Relaxed point defects in Rb3Y3S2Se4 (Cmcm)

Each is one defect in a periodic cell, named by the atoms that it adds and removes. Nearby atoms may have rearranged, and its site needn't be the most stable one. Unless it was free, the lattice is the bulk crystal's, which may come from another functional.

Y in place of one Se atom (Rb18S12Se23Y19, charge +2, atomic moments summing to 0.9 μB), loosely relaxed in r2SCAN:
72
Lattice="6.2501 -10.8179 0 6.2501 10.8179 0 0 0 15.7227" pbc="T T T"
Y 4.204 -7.171 0
Y 8.373 0.01 0.001
Y 8.303 7.176 -0.001
Y 4.277 7.257 0
S 6.438 -8.338 1.388
S 6.328 -1.217 1.404
S 6.272 5.995 1.428
Se 8.393 -4.812 1.53
Se 4.184 -4.774 1.578
Se 10.485 -1.162 1.598
Se 2.232 -1.062 1.579
Y 2.744 1.692 1.591
Se 8.365 2.428 1.57
Rb 6.264 -6.089 3.98
Rb 4.311 -2.346 3.992
Rb 8.272 -2.349 3.958
Rb 6.276 1.088 3.965
Rb 10.5 1.306 3.972
Rb 4.299 4.879 3.976
Rb 8.249 4.872 3.969
Rb 6.297 8.269 3.975
Rb 1.703 1.097 4.459
Se 4.148 -4.81 6.305
Se 8.351 -4.808 6.283
Se 10.442 -1.181 6.276
Se 4.114 2.384 6.271
Se 8.34 2.413 6.284
Se 2.1 -1.276 6.377
S 6.257 -1.218 6.424
S 6.253 5.983 6.431
S 6.191 -8.412 6.524
Y 8.282 0.001 7.844
Y 6.229 3.589 7.843
Y 4.234 7.208 7.847
Y 4.194 -7.205 7.897
Y 8.262 -7.194 7.896
Y 6.253 -3.605 7.856
Y 4.244 -0.022 7.887
Y 12.48 -0.023 7.945
Y 8.27 7.166 7.903
S 6.242 -5.985 9.306
S 6.259 1.21 9.283
S 6.245 8.413 9.322
Se 8.368 -2.403 9.401
Se 4.156 4.801 9.432
Se 8.302 4.761 9.441
Se 4.16 -2.422 9.452
Se 2.114 1.199 9.459
Se 10.39 1.186 9.468
Rb 6.277 -8.303 11.739
Rb 4.193 -4.905 11.669
Rb 8.234 -4.794 11.691
Rb 6.316 -1.113 11.704
Rb 4.327 2.361 11.74
Rb 6.295 6.156 11.734
Rb 10.523 -1.271 11.766
Rb 1.997 -1.218 11.768
Rb 8.261 2.349 11.755
Se 4.162 -2.559 14.04
S 6.07 -5.872 14.138
Se 10.473 1.241 14.147
Se 4.274 4.881 14.074
Se 8.39 -2.396 14.154
S 6.382 1.254 14.249
Se 8.343 4.807 14.16
S 6.325 8.458 14.302
Se 2.265 1.291 14.368
Y 8.197 -6.806 15.291
Y 4.529 -0.229 15.401
Y 6.281 -3.585 15.714
Y 12.465 -0.03 15.653
Y 6.303 3.626 15.712

Y in place of one Se atom (Rb18S12Se23Y19, charge +4, atomic moments summing to 0.4 μB), relaxed in r2SCAN:
72
Lattice="6.2501 -10.8179 0 6.2501 10.8179 0 0 0 15.7227" pbc="T T T"
Y 6.03 -3.595 0.015
Y 8.344 7.164 0.038
Y 8.325 -0.063 0.057
Y 12.34 -0.044 0.078
Y 10.426 3.562 0.077
Y 4.497 7.172 0.055
S 6.289 -1.284 1.429
Y 2.267 2.287 1.354
Se 8.595 -5.627 1.499
S 6.384 5.928 1.49
Se 10.396 -1.33 1.627
Se 2.246 -0.671 1.61
Se 8.313 2.311 1.609
S 5.991 -8.59 1.678
Se 4.151 -4.81 1.661
Rb 8.228 -2.435 4.036
Rb 4.243 -2.317 4.049
Rb 6.226 1.051 4.03
Rb 6.197 -6.135 4.097
Rb 10.403 1.174 4.105
Rb 8.28 4.815 4.057
Rb 4.431 4.906 4.145
Rb 6.349 8.319 4.051
Rb 1.842 1.166 4.445
Se 4.149 -4.793 6.323
Se 8.369 -4.825 6.299
Se 10.433 -1.223 6.305
Se 4.159 2.409 6.302
Se 8.331 2.4 6.308
Se 2.114 -1.226 6.394
S 6.253 -1.22 6.432
S 6.213 -8.43 6.516
S 6.302 6.003 6.474
Y 4.208 -7.224 7.891
Y 8.274 -7.2 7.905
Y 6.249 -3.599 7.85
Y 4.258 -0.002 7.915
Y 8.285 -0.004 7.858
Y 12.484 -0.008 7.944
Y 6.274 3.594 7.885
Y 4.265 7.209 7.868
Y 8.299 7.204 7.916
S 6.232 -5.991 9.292
S 6.283 1.202 9.311
S 6.262 8.449 9.331
Se 8.367 -2.399 9.4
Se 4.205 4.8 9.444
Se 8.363 4.769 9.436
Se 4.179 -2.386 9.478
Se 2.114 1.227 9.479
Se 10.382 1.165 9.477
Rb 8.234 -4.813 11.43
Rb 4.201 -4.816 11.638
Rb 6.48 6.251 11.631
Rb 6.167 -8.313 11.705
Rb 1.981 -1.146 11.745
Rb 6.351 -1.136 11.73
Rb 4.379 2.332 11.688
Rb 8.255 2.37 11.74
Rb 10.488 -1.351 11.776
Se 4.677 4.932 13.919
Se 4.109 -2.384 14.124
S 5.863 -5.873 14.156
Se 10.397 1.144 14.192
Se 8.442 4.841 14.184
Se 8.382 -2.944 14.307
S 6.363 1.194 14.31
Se 2.221 1.77 14.437
S 6.388 8.487 14.399
Y 8.36 -6.108 14.586
Y 4.46 -0.102 15.609
Y 6.472 3.62 15.662

Y in place of one Rb atom (Rb17S12Se24Y19, charge +2), relaxed in r2SCAN:
72
Lattice="6.2501 -10.8179 0 6.2501 10.8179 0 0 0 15.7227" pbc="T T T"
Y 6.25 -3.56 0.02
Y 6.252 3.606 -0.001
Y 4.242 7.223 0.038
Y 8.257 7.223 0.036
Y 4.231 -7.182 0.086
Y 8.27 -7.181 0.085
S 6.251 -1.184 1.42
S 6.25 6.008 1.442
Se 2.088 -1.187 1.575
Se 10.413 -1.187 1.575
Se 4.164 2.419 1.577
Se 8.339 2.418 1.579
Se 4.293 -4.812 1.829
Se 8.211 -4.812 1.825
S 6.251 -8.029 1.894
Y 6.251 -5.911 3.692
Rb 4.264 -2.193 3.938
Rb 8.236 -2.193 3.937
Rb 6.25 1.092 3.928
Rb 4.363 4.815 3.931
Rb 8.136 4.815 3.932
Rb 6.25 8.298 3.932
Rb 2.057 1.209 3.952
Rb 10.443 1.208 3.953
Se 4.332 -4.947 5.92
Se 8.164 -4.948 5.919
S 6.249 -8.398 6.229
Se 2.103 -1.224 6.266
Se 10.397 -1.224 6.265
Se 4.176 2.381 6.271
Se 8.324 2.38 6.269
S 6.25 -1.217 6.41
S 6.249 5.976 6.399
Y 6.249 -3.655 7.725
Y 4.244 -7.245 7.754
Y 8.254 -7.246 7.754
Y 4.261 7.209 7.813
Y 8.24 7.208 7.813
Y 6.249 10.813 7.795
Y 4.237 -0.018 7.854
Y 8.264 -0.017 7.854
Y 6.251 3.572 7.853
S 6.25 -6.008 9.184
S 6.251 8.4 9.236
Se 4.162 -2.497 9.34
Se 8.338 -2.497 9.339
S 6.251 1.198 9.317
Se 2.068 1.195 9.381
Se 10.432 1.196 9.382
Se 4.103 4.804 9.35
Se 8.397 4.803 9.351
Rb 6.251 -8.278 11.768
Rb 4.29 -4.888 11.762
Rb 8.21 -4.887 11.762
Rb 2.003 -1.26 11.751
Rb 10.497 -1.259 11.752
Rb 6.25 -1.146 11.757
Rb 4.219 2.367 11.781
Rb 8.282 2.368 11.781
Rb 6.25 6.073 11.756
Se 4.138 -2.438 14.19
Se 8.362 -2.438 14.19
Se 2.032 1.24 14.234
Se 10.471 1.242 14.233
Se 4.102 4.834 14.215
Se 8.401 4.835 14.215
S 6.251 1.232 14.262
S 6.251 8.401 14.302
S 6.251 -5.982 14.382
Y 4.233 0.025 15.717
Y 8.268 0.026 15.717
Y 6.25 10.699 15.696

Y in place of one Rb atom (Rb17S12Se24Y19, charge +1, atomic moments summing to 0.6 μB), loosely relaxed in r2SCAN:
72
Lattice="6.2501 -10.8179 0 6.2501 10.8179 0 0 0 15.7227" pbc="T T T"
Y 6.249 -3.56 0.034
Y 4.235 7.218 0.023
Y 8.289 7.209 0.033
Y 4.246 -7.177 0.07
Y 8.26 -7.183 0.056
S 6.249 -1.173 1.406
S 6.253 6.006 1.426
Se 2.09 -1.175 1.566
Se 10.413 -1.176 1.565
Se 4.164 2.414 1.563
Se 8.334 2.412 1.564
S 6.25 -8.07 1.74
Se 4.218 -4.818 1.726
Se 8.283 -4.818 1.747
Y 6.306 -5.781 3.684
Rb 4.283 -2.252 3.92
Rb 8.218 -2.223 3.922
Rb 6.243 1.082 3.923
Rb 1.995 1.265 3.941
Rb 10.498 1.256 3.942
Rb 4.354 4.812 3.926
Rb 8.162 4.814 3.926
Rb 6.254 8.302 3.926
Se 4.275 -4.926 6.043
Se 8.192 -4.936 6.002
S 6.241 -8.435 6.349
Se 2.101 -1.219 6.277
Se 10.4 -1.222 6.278
Se 4.172 2.374 6.282
Se 8.322 2.37 6.282
S 6.248 -1.216 6.425
S 6.25 5.969 6.406
Y 6.245 -3.646 7.748
Y 4.236 -7.255 7.791
Y 8.255 -7.255 7.786
Y 4.24 7.191 7.808
Y 8.279 7.183 7.799
Y 6.252 10.811 7.823
Y 4.23 -0.025 7.862
Y 8.265 -0.025 7.865
Y 6.247 3.572 7.864
S 6.25 -6.008 9.206
S 6.25 8.376 9.234
S 6.248 1.193 9.318
Se 4.162 -2.485 9.369
Se 8.339 -2.492 9.362
Se 2.083 1.181 9.413
Se 10.414 1.173 9.417
Se 4.11 4.795 9.375
Se 8.378 4.793 9.383
Rb 6.247 -8.275 11.778
Rb 4.29 -4.888 11.771
Rb 8.207 -4.886 11.768
Rb 1.998 -1.271 11.766
Rb 10.5 -1.273 11.767
Rb 6.253 -1.143 11.765
Rb 4.233 2.362 11.784
Rb 8.267 2.358 11.786
Rb 6.245 6.082 11.769
Se 4.153 -2.43 14.17
Se 8.351 -2.433 14.172
Se 2.05 1.232 14.194
Se 10.448 1.228 14.193
Se 4.116 4.827 14.173
Se 8.373 4.824 14.171
S 6.253 -5.963 14.349
S 6.249 1.229 14.25
S 6.251 8.434 14.316
Y 4.229 0.024 15.705
Y 8.273 0.026 15.7
Y 6.249 3.608 15.702
Y 6.252 10.771 15.719
